Relaxed structures: amorphous Ga26Ge12Te62

A learned potential made each cell by melting and quenching, and DFT then relaxed it at 0 K.

A cell of the glass, with its volume free (Ga26Ge12Te62), relaxed in r2SCAN+rVV10:
100
Lattice="14.87 0 0 0 14.87 0 0 0 14.87" pbc="T T T"
Ga 5.283 12.198 0.134
Ga 2.811 9.118 0.331
Te 9.763 9.253 0.336
Te 5.438 9.574 0.258
Ge 11.582 7.108 0.658
Te 13.793 10.966 0.667
Ge 7.343 0.854 0.844
Te 6.455 5.38 1.257
Te 7.381 13.098 1.316
Te 2.865 12.771 1.377
Ga 4.557 3.562 1.771
Ga 11.026 14.386 1.942
Ga 3.331 0.473 2.029
Te 14.232 5.152 2.005
Ga 1.615 6.53 2.218
Te 9.748 1.779 2.298
Te 13.692 14.668 2.375
Te 10.259 5.587 2.815
Te 1.812 9.028 2.774
Ga 10.099 9.786 2.939
Te 5.619 1.438 3.023
Ge 13.499 11.926 3.236
Ge 5.052 6.928 3.316
Te 3.107 4.895 3.585
Ga 12.534 6.482 3.664
Te 10.785 12.357 3.653
Te 7.741 9.085 3.827
Te 12.407 9.039 3.985
Te 1.706 0.825 4.089
Te 4.364 11.481 4.151
Te 6.642 5.044 4.388
Ga 8.606 6.758 4.502
Te 7.716 13.515 5.067
Te 0.427 12.857 5.547
Te 3.935 0.847 5.84
Ga 5.241 13.284 5.763
Te 11.634 3.132 5.919
Te 14.043 5.997 5.933
Ge 0.32 3.413 6.177
Te 0.682 10.062 6.218
Ga 3.313 10.514 6.316
Te 4.579 8.154 6.443
Ge 2.105 6.895 6.588
Te 11.341 0.502 6.716
Te 7.449 2.513 6.7
Ga 8.626 0.264 6.838
Te 9.667 6.51 6.896
Te 2.93 4.309 7.044
Te 8.13 10.55 7.078
Ga 9.559 3.861 7.438
Te 0.187 14.657 7.649
Te 11.915 12.052 7.809
Ge 2.762 14.601 7.987
Te 4.226 12.334 8.135
Ga 8.142 8.229 8.321
Ga 14.192 5.676 8.6
Te 12.224 9.034 8.608
Ga 5.853 7.524 8.729
Ga 14.787 9.593 8.78
Ge 9.514 11.808 8.833
Te 14.54 3.08 8.881
Te 5.948 4.969 9.211
Te 1.319 7.346 9.217
Ga 10.727 0.872 9.365
Ga 2.283 3.357 9.408
Te 8.488 14.175 9.399
Te 11.927 6.302 9.68
Te 3.496 1.119 10.017
Te 9.974 3.271 9.956
Te 0.613 11.702 10.121
Ga 13.058 12.634 10.147
Te 8.959 8.043 10.833
Te 4.524 8.656 10.77
Te 12.578 0.141 10.972
Ge 9.563 10.568 10.958
Ga 4.681 5.97 11.245
Te 2.565 4.561 11.676
Te 12.02 10.654 11.822
Te 6.46 2.458 12.135
Ga 12.37 5.797 12.254
Te 7.69 11.488 12.415
Ge 6.637 8.876 12.515
Te 4.573 13.443 12.674
Te 14.187 3.836 12.781
Te 8.821 1.239 13.027
Te 0.456 14.483 13.028
Te 1.711 10.244 13.128
Te 6.511 6.001 13.174
Te 13.603 7.867 13.269
Ge 2.219 12.743 13.681
Te 10.231 5.364 13.788
Ge 5.369 0.918 13.98
Te 11.031 13.694 14.264
Ga 0.034 5.946 14.372
Ga 11.451 11.085 14.368
Te 2.622 6.45 14.618
Te 12.946 2.251 14.668
Ga 10.374 2.784 14.67
Te 3.063 2.184 14.842
Ga 13.691 13.533 14.826

A cell of the glass, with its volume free (Ga26Ge12Te62), relaxed in r2SCAN+rVV10:
100
Lattice="14.8643 0 0 0 14.8643 0 0 0 14.8643" pbc="T T T"
Te 0.04 6.963 0.183
Te 10.894 8.091 0.265
Ga 4 13.637 0.595
Ge 2.517 6.545 0.784
Ga 8.327 7.587 0.856
Ge 12.172 10.663 1.039
Te 1.638 14.604 1.128
Te 8.183 4.826 1.325
Te 10.247 12.773 1.331
Te 4.069 2.706 1.453
Te 0.476 10.844 1.777
Ga 11.858 0.014 1.899
Ge 5.586 4.978 1.876
Ga 12.237 3.968 2.115
Ge 3.055 10.525 2.062
Ge 2.195 4.483 2.271
Te 14.851 2.959 2.444
Te 3.888 8.038 2.663
Te 7.678 9.349 2.663
Te 10.595 2.075 2.839
Te 5.569 13.801 2.784
Te 12.391 6.102 3.499
Ga 4.655 1.244 3.715
Ga 10.982 12.374 3.823
Ge 4.019 11.947 3.915
Te 13.168 13.894 4.038
Te 11.662 9.875 4.115
Ga 5.535 4.735 4.313
Te 9.709 6.055 4.39
Ga 9.321 8.69 4.602
Te 0.304 8.278 4.721
Te 1.777 13.045 4.653
Te 6.632 2.443 4.838
Te 2.883 4.634 4.836
Ga 2.629 7.342 4.981
Te 2.413 0.825 5.228
Te 5.555 10.559 5.467
Te 6.7 6.662 5.553
Te 9.166 12.973 5.66
Ge 9.874 3.324 5.785
Ge 12.638 0.755 6.256
Te 12.442 3.323 6.692
Te 12.811 10.707 6.686
Te 10.089 0.496 6.866
Ga 14.592 7.239 7.044
Te 8.671 9.267 7.102
Te 6.165 14.488 7.148
Te 3.675 7.944 7.34
Te 12.06 7.011 7.427
Ge 10.327 11.241 7.382
Ga 3.649 0.031 7.512
Ga 5.407 12.061 7.624
Te 0.637 4.911 7.827
Te 4.719 3.818 7.915
Ga 6.77 5.423 7.874
Te 14.267 14.333 7.864
Te 9.263 4.644 8.173
Te 2.794 12.442 8.182
Ge 2.99 5.673 8.517
Te 0.945 9.146 8.614
Te 6.372 7.26 9.646
Te 13.488 10.634 9.593
Te 10.178 12.581 9.571
Te 2.998 1.325 9.745
Ga 12.282 8.266 9.691
Te 6.04 10.745 9.844
Ga 0.395 0.698 9.965
Ga 8.977 3.164 10.314
Te 6.875 1.733 10.419
Ga 3.222 13.609 10.508
Ga 8.581 10.858 10.675
Te 9.852 8.481 10.763
Te 10.938 1.441 10.871
Ge 0.968 7.946 11.03
Te 14.146 2.749 11.137
Te 2.862 6.168 11.066
Te 13.509 6.912 11.552
Ge 8.516 14.842 11.6
Te 5.477 13.018 11.661
Te 0.901 13.585 11.83
Ga 6.901 6.132 11.86
Te 9.296 5.049 12.197
Te 2.158 9.677 12.603
Te 5.362 4.116 12.791
Te 1.344 3.01 13.002
Ga 10.567 9.625 13.032
Te 8.589 11.31 13.232
Te 12.933 10.89 13.334
Ga 2.043 0.424 13.526
Te 4.714 0.41 13.519
Ga 11.08 1.816 13.499
Te 6.451 7.974 13.794
Ga 7.784 3.628 13.852
Te 8.609 1.138 14.25
Te 12.192 4.152 14.264
Ga 0.234 9.531 14.343
Te 13.081 0.222 14.406
Ga 4.806 6.022 14.616
Ga 14.277 2.585 14.75
Te 4.35 11.147 14.77

A cell of the glass, with its volume free (Ga26Ge12Te62), relaxed in r2SCAN+rVV10:
100
Lattice="14.8851 0 0 0 14.8851 0 0 0 14.8851" pbc="T T T"
Ga 2.264 9.163 0.005
Te 11.615 7.809 0.182
Ga 10.482 1.646 0.351
Ge 8.842 5.192 0.375
Te 0.216 10.868 0.374
Te 11.578 11.353 0.378
Te 6.665 6.684 0.454
Ga 12.11 13.884 0.734
Te 12.46 3.348 0.931
Te 4.312 3.037 1.083
Te 4.447 9.603 1.373
Te 14.508 14.56 1.601
Ga 6.696 2.098 1.719
Te 7.762 10.999 2.13
Ga 5.32 5.278 2.189
Te 10.173 0.006 2.337
Ge 8.753 8.506 2.446
Ga 12.493 7.952 2.65
Te 6.563 14.604 2.683
Te 14.87 9.152 2.756
Te 3.77 14.384 2.947
Te 1.016 3.25 3.026
Te 9.419 5.215 3.046
Ge 3.253 2.007 3.308
Ge 10.35 11.7 3.26
Ga 11.839 4.003 3.373
Te 3.325 6.194 3.547
Ge 4.471 8.497 3.75
Te 7.095 3.877 3.757
Te 13.418 5.918 3.953
Te 10.815 9.165 4.297
Te 7.037 8.064 4.593
Ga 14.493 10.9 4.708
Te 12.832 12.917 4.658
Te 2.035 11.852 4.815
Te 12.181 1.957 4.96
Ga 0.019 2.294 5.236
Te 8.477 12.381 5.368
Ge 3.224 9.703 5.558
Te 4.265 3.001 5.684
Te 1.005 0.033 6.02
Te 8.687 1.499 6.071
Ga 7.512 10.082 6.332
Te 9.061 5.672 6.692
Te 5.139 11.148 6.694
Ge 14.343 9.644 6.812
Te 14.697 4.33 6.92
Ge 6.291 1.812 7.035
Te 1.658 8.215 6.977
Ga 2.91 1.205 7.345
Ga 12.497 13.005 7.254
Ga 12.49 2.996 7.41
Te 12.791 7.635 7.432
Te 5.223 7.039 7.597
Te 9.846 12.597 7.852
Te 5.043 14.559 8.066
Ga 9.702 0.369 8.223
Te 8.927 9.223 8.449
Te 12.339 0.585 8.65
Te 10.393 4.205 8.602
Ga 7.625 6.902 8.577
Te 13.942 11.406 8.696
Ge 1.759 4.69 8.89
Te 5.91 3.472 9.001
Ga 4.639 10.79 9.28
Te 2.692 12.548 9.45
Te 1.628 2.024 9.524
Ge 13.662 7.514 9.881
Te 4.511 8.29 9.947
Ga 5.973 1.091 10.127
Te 8.625 1.065 10.554
Te 14.49 5.055 10.63
Te 6.496 12.224 10.582
Ga 8.631 10.661 10.721
Ga 10.334 5.839 10.829
Te 0.84 8.839 10.884
Te 10.843 12.077 10.905
Te 7.78 6.02 11.012
Te 11.543 8.113 11.285
Te 3.695 5.174 11.794
Ga 2.693 2.762 11.872
Ga 1.428 6.476 12.01
Ga 2.427 12.302 12.004
Ga 9.667 14.029 12.117
Te 11.365 3.992 12.278
Te 4.82 1.244 12.552
Te 3.483 9.962 12.656
Te 14.82 12.685 12.677
Te 8.126 9.505 13.081
Ge 6.078 11.467 13.217
Te 11.739 0.355 13.29
Te 0.732 2.412 13.499
Ge 13.896 8.855 13.507
Te 3.53 13.982 13.832
Te 7.904 13.672 13.976
Ga 0.761 14.781 14.127
Te 8.156 2.728 14.494
Ga 11.252 5.296 14.47
Te 0.803 6.933 14.561
Ga 9.032 11.425 14.736

A cell of the glass, with its volume free (Ga26Ge12Te62), relaxed in r2SCAN+rVV10:
100
Lattice="14.9384 0 0 0 14.9384 0 0 0 14.9384" pbc="T T T"
Ga 4.057 10.87 0.024
Te 14.789 0.962 0.299
Ge 10.096 5.162 0.795
Te 11.14 14.085 0.832
Te 0.42 4.893 0.917
Te 4.477 6.323 0.895
Ga 13.369 3.083 0.959
Te 4.501 1.978 1.226
Ga 13.527 6.906 1.154
Ga 7.082 6.417 1.468
Te 11.59 10.085 1.854
Ge 7.033 13.55 1.985
Ge 2.659 14.813 2.059
Te 8.107 4.151 2.199
Te 0.424 8.537 2.176
Te 0.13 12.644 2.228
Te 3.669 10.443 2.525
Te 11.452 6.395 2.609
Te 8.045 11.326 2.654
Ga 10.43 12.303 2.661
Ge 13.088 14.658 2.858
Te 8.38 0.655 3.011
Ga 4.582 8.05 2.987
Ga 13.866 10.536 3.109
Te 12.113 2.663 3.253
Te 4.827 13.669 3.511
Ga 5.803 1.199 3.568
Te 7.213 7.991 3.566
Te 1.329 3.632 4.295
Te 1.063 0.914 4.684
Ga 13.721 3.925 4.868
Te 3.269 6.782 4.899
Te 11.507 13.275 4.861
Ge 7.114 5.583 5.086
Ga 9.23 14.521 5.309
Te 13.65 6.547 5.463
Te 1.469 10.152 5.523
Te 5.515 2.708 5.599
Te 13.704 10.45 5.727
Te 5.804 10.503 5.977
Te 10.088 9.41 6.139
Te 2.407 12.707 6.098
Te 9.698 5.124 6.224
Te 7.249 13.254 6.518
Ge 4.464 8.272 6.656
Ga 11.279 7.175 6.765
Te 9.517 1.498 6.996
Ga 0.523 1.178 7.242
Te 13.492 2.992 7.378
Ga 7.781 9.233 7.363
Te 6.495 6.893 7.54
Ge 6.812 1.247 7.584
Ga 4.013 11.521 7.807
Ga 14.339 5.5 7.87
Te 14.262 13.972 8.114
Te 2.841 1.74 8.537
Ga 8.977 4.807 8.75
Te 10.877 12.326 8.682
Te 3.195 9.187 8.771
Ga 8.255 12.762 8.908
Te 1.703 5.776 9.026
Te 12.569 7.013 9.13
Te 6.68 3.59 9.188
Ge 10.916 0.137 9.277
Te 7.711 10.269 9.825
Te 4.962 12.849 9.823
Te 10.699 3.253 10.029
Ga 1.724 3.492 10.199
Ge 14.175 0.101 10.448
Ga 3.363 14.819 10.365
Te 9.196 6.816 10.529
Te 8.614 14.712 10.78
Ga 8.277 2.445 10.945
Ge 5.18 9.738 10.93
Te 14.23 2.713 11.023
Ga 11.723 12.088 11.206
Ge 11.533 5.593 11.31
Te 14.078 10.974 11.27
Te 5.271 6.792 11.557
Te 1.296 14.225 11.846
Te 4.998 1.299 11.884
Te 12.183 14.611 12.025
Ga 7.623 5.862 12.445
Te 2.722 3.604 12.717
Te 10.09 11.069 12.923
Ga 0.858 1.704 12.99
Te 0.537 5.512 13.101
Te 7.725 3.414 13.292
Te 2.469 9.456 13.272
Te 13.136 7.807 13.665
Ga 4.658 7.981 13.795
Te 6.299 10.035 13.942
Te 14.413 11.849 14.012
Te 11.416 3.518 14.2
Ge 5.095 0.198 14.253
Te 7.376 13.982 14.353
Te 8.769 7.224 14.51
Ga 0.134 9.315 14.575
Te 3.152 13.389 14.63
Ga 11.824 11.727 14.707

A cell of the glass, with its volume free (Ga26Ge12Te62), relaxed in r2SCAN+rVV10:
100
Lattice="14.9125 0 0 0 14.9125 0 0 0 14.9125" pbc="T T T"
Te 3.786 11.761 0.298
Ga 4.714 14.16 0.383
Te 2.957 1.143 0.595
Ge 12.126 10.968 0.698
Ga 0.84 14.632 0.678
Ge 14.556 10.675 1.218
Te 4.344 7.873 1.335
Ga 7.372 1.893 1.373
Te 11.139 13.311 1.418
Te 13.828 1.355 1.685
Te 9.948 2.231 1.767
Te 6.774 14.281 2
Te 12.809 5.256 2.136
Te 10.739 9.248 2.215
Ga 4.65 10.408 2.293
Te 0.279 8.517 2.497
Te 0.638 12.71 2.579
Te 8.447 6.307 2.823
Te 7.171 10.376 2.886
Te 5.718 3.18 3.01
Ga 10.303 4.491 3.065
Ga 12.757 7.721 3.05
Ga 13.223 14.039 3.074
Te 1.902 5.277 3.217
Ga 5.533 0.681 4.013
Ge 14.509 4.71 4.162
Te 9.292 12.899 4.433
Te 3.112 10.374 4.467
Te 3.101 14.883 4.609
Ge 7.983 3.101 4.652
Ga 10.544 10.632 4.659
Te 5.141 6.588 4.82
Te 14.28 2.315 5.015
Ga 8.728 6.294 5.433
Ge 6.797 10.23 5.43
Te 10.92 4.781 5.629
Ga 2.79 5.722 5.658
Te 12.151 7.633 5.703
Ga 3.743 12.68 5.711
Te 13.263 13.898 5.68
Te 7.42 0.753 5.799
Ge 4.852 8.871 5.866
Te 12.88 10.482 5.953
Ge 14.303 6.191 6.203
Te 8.97 9.006 6.296
Ga 10.689 14.074 6.265
Te 1.37 7.704 6.702
Te 6.165 12.418 6.827
Te 7.205 4.59 6.904
Te 3.114 3.612 7.105
Ga 0.601 3.039 7.235
Te 10.985 1.653 7.388
Te 2.111 12.101 7.758
Te 13.773 4.786 8.3
Ga 9.005 3.271 8.449
Te 4.485 8.684 8.383
Te 9.791 12.588 8.365
Ga 11.844 10.933 8.52
Ga 4.505 11.26 8.644
Te 4.697 0.545 8.666
Te 0.185 1.07 8.936
Ga 2.299 14.446 8.919
Ga 10.275 0.09 9.403
Te 11.357 8.604 9.716
Te 5.662 5.24 9.814
Te 13.829 12.01 9.802
Te 7.973 1.216 9.968
Te 14.811 9.393 10.023
Te 1.556 5.852 10.204
Te 10.077 4.831 10.26
Te 8.645 8.813 10.51
Ge 1.893 2.11 10.94
Ga 7.904 6.116 10.888
Te 5.441 11.774 10.965
Ge 4.895 14.32 11.022
Te 11.983 14.586 11.275
Ge 3.834 5.836 11.561
Te 2.323 14.295 11.622
Ga 0.114 5.16 12.233
Te 4.112 8.417 12.27
Ga 13.764 9.144 12.405
Ga 8.833 1.122 12.504
Te 14.773 2.644 12.673
Te 11.346 1.814 13.005
Te 11.604 10.669 12.99
Te 8.404 13.545 12.987
Ga 9.521 8.929 13.056
Ge 6.018 14.628 13.225
Te 13.294 6.825 13.4
Te 14.435 13.615 13.539
Te 7.416 5.951 13.576
Te 6.705 2.27 13.678
Te 3.838 4.372 13.768
Te 0.834 10.446 13.783
Te 10.153 6.529 13.896
Ga 6.04 8.179 14.167
Te 7.622 10.181 14.324
Ge 2.416 8.191 14.376
Te 1.506 5.636 14.475
Ga 12.506 0.044 14.711

A cell of the glass, with its volume free (Ga26Ge12Te62), relaxed in r2SCAN+rVV10:
100
Lattice="14.8842 0 0 0 14.8842 0 0 0 14.8842" pbc="T T T"
Ga 5.517 5.047 0.008
Te 13.335 8.552 0.017
Ga 11.644 0.555 0.314
Te 8.299 4.989 0.272
Ge 7.57 7.582 0.552
Ge 5.784 13.511 0.699
Te 13.871 1.52 1.192
Te 2.528 1.835 1.33
Ga 4.26 10.759 1.397
Te 1.954 9.583 1.633
Te 14.086 12.468 1.611
Te 3.344 13.244 1.698
Te 7.927 12.617 1.922
Te 9.955 1.595 2.079
Te 0.556 5.162 2.079
Ga 13.201 10.039 2.142
Te 11.755 6.279 2.398
Te 5.03 4.786 2.621
Ge 7.647 5.026 2.908
Ga 1.294 7.407 3.011
Te 10.77 10.611 2.987
Ga 12.343 1.908 3.226
Ga 4.084 2.308 3.341
Te 7.667 7.647 3.299
Ga 10.307 8.127 3.512
Te 6.33 1.023 3.629
Te 5.544 10.462 3.613
Ga 13.487 13.444 3.989
Te 10.957 14.477 4.029
Te 14.218 8.783 4.334
Ga 0.528 4.395 4.597
Ga 11.036 5.156 4.64
Te 8.793 3.745 4.832
Te 3.045 6.858 4.928
Te 0.559 14.856 4.877
Ga 3.574 9.466 4.976
Te 12.965 3.359 5.347
Te 1.205 10.738 5.302
Te 2.617 2.961 5.387
Te 12.092 11.938 5.689
Te 10.836 7.502 6.025
Ga 6.525 0.791 6.208
Te 4.783 13.616 6.337
Te 0.741 6.316 6.504
Te 8.484 10.861 6.458
Te 6.604 6.676 7.011
Te 8.883 0.11 7.073
Ga 8.557 8.338 7.191
Ga 6.18 11.557 7.346
Ga 0.267 14.422 7.407
Te 4.456 9.547 7.458
Te 5.513 2.888 7.646
Ga 2.122 10.576 7.895
Te 12.973 13.204 8.128
Te 9.731 4.436 8.264
Te 1.336 1.601 8.768
Te 12.861 6.556 8.783
Ge 12.007 9.166 8.854
Ge 4.369 14.098 8.91
Te 1.957 12.922 9.094
Ge 14.33 3.6 9.157
Ga 7.577 3.329 9.28
Te 12.034 1.996 9.354
Te 3.369 5.579 9.394
Ga 8.104 14.266 9.4
Ga 5.722 6.731 9.46
Te 0.911 8.96 9.568
Te 9.366 8.635 9.722
Te 6.224 12.418 9.886
Ge 4.594 1.617 9.959
Ge 9.538 6.057 10.248
Te 10.159 12.991 10.64
Ge 2.898 7.666 10.843
Ge 14.633 11.29 10.834
Te 5.171 8.888 10.886
Te 7.205 1.287 10.964
Ga 11.805 0.158 11.226
Te 7.21 5.266 11.184
Ga 0.774 1.002 11.314
Ge 13.584 7.136 11.354
Te 12.471 9.661 11.568
Ga 12.199 3.368 11.674
Te 14.849 3.534 11.934
Te 14.006 14.071 12.167
Te 11.257 5.806 12.277
Te 3.033 0.002 12.43
Te 1.7 11.23 12.846
Te 4.376 3.941 12.879
Te 10.617 1.734 13.018
Te 1.979 6.957 13.182
Te 9.045 13.269 13.25
Te 5.48 11.366 13.928
Ga 4.075 1.746 14.173
Ga 0.862 9.128 14.17
Te 9.394 8.996 14.285
Ge 1.483 13.604 14.425
Te 5.114 7.628 14.596
Ga 8.045 11.162 14.611
Te 6.474 0.906 14.694
Te 11.599 12.839 14.814
